Relaxed structures: I4/mmm In(101) on R-3m MoB2(10-14)

9 cells of In(101) on 4 of MoB2(10-14), with [10-1] along [1-210]; the film is strained by +4.7% and +4.4% in the plane and −7.8% along its normal. The learned potential PET-MAD placed the film on the substrate, for up to three pairs of terminations. DFT then relaxed up to 6 Å on each side of the interface, with the rest of the substrate held and the rest of the film rigid, and the same atoms of each slab alone.

The strained slab of I4/mmm In(101) alone (In45), relaxed in r2SCAN+rVV10:
45
Lattice="-6.0189 0 0 -3.0095 -15.5738 0 0 0 24" pbc="T T F"
In -4.399 -14.149 7.058
In -7.409 -12.418 7.058
In -4.399 -10.688 7.058
In -7.409 -8.957 7.058
In -4.399 -7.227 7.058
In -1.39 -5.497 7.058
In -4.399 -3.766 7.058
In -1.39 -2.036 7.058
In -4.399 -0.305 7.058
In -8.405 -14.171 9.611
In -5.396 -12.44 9.611
In -2.386 -10.71 9.611
In -5.396 -8.979 9.611
In -2.386 -7.249 9.611
In -5.396 -5.519 9.611
In -2.386 -3.788 9.611
In -5.396 -2.058 9.611
In -2.386 -0.327 9.611
In -6.439 -14.2 11.999
In -3.43 -12.47 11.999
In -6.439 -10.74 11.999
In -3.43 -9.009 11.999
In -6.439 -7.279 11.999
In -3.43 -5.548 11.999
In -6.439 -3.818 11.999
In -3.43 -2.087 11.999
In -0.42 -0.357 11.999
In -4.45 -14.207 14.461
In -7.46 -12.477 14.461
In -4.45 -10.746 14.461
In -7.46 -9.016 14.461
In -4.45 -7.286 14.461
In -1.441 -5.555 14.461
In -4.45 -3.825 14.461
In -1.441 -2.094 14.461
In -4.45 -0.364 14.461
In -8.478 -14.199 17.049
In -5.469 -12.468 17.049
In -2.459 -10.738 17.049
In -5.469 -9.008 17.049
In -2.459 -7.277 17.049
In -5.469 -5.547 17.049
In -2.459 -3.816 17.049
In -5.469 -2.086 17.049
In -2.459 -0.355 17.049
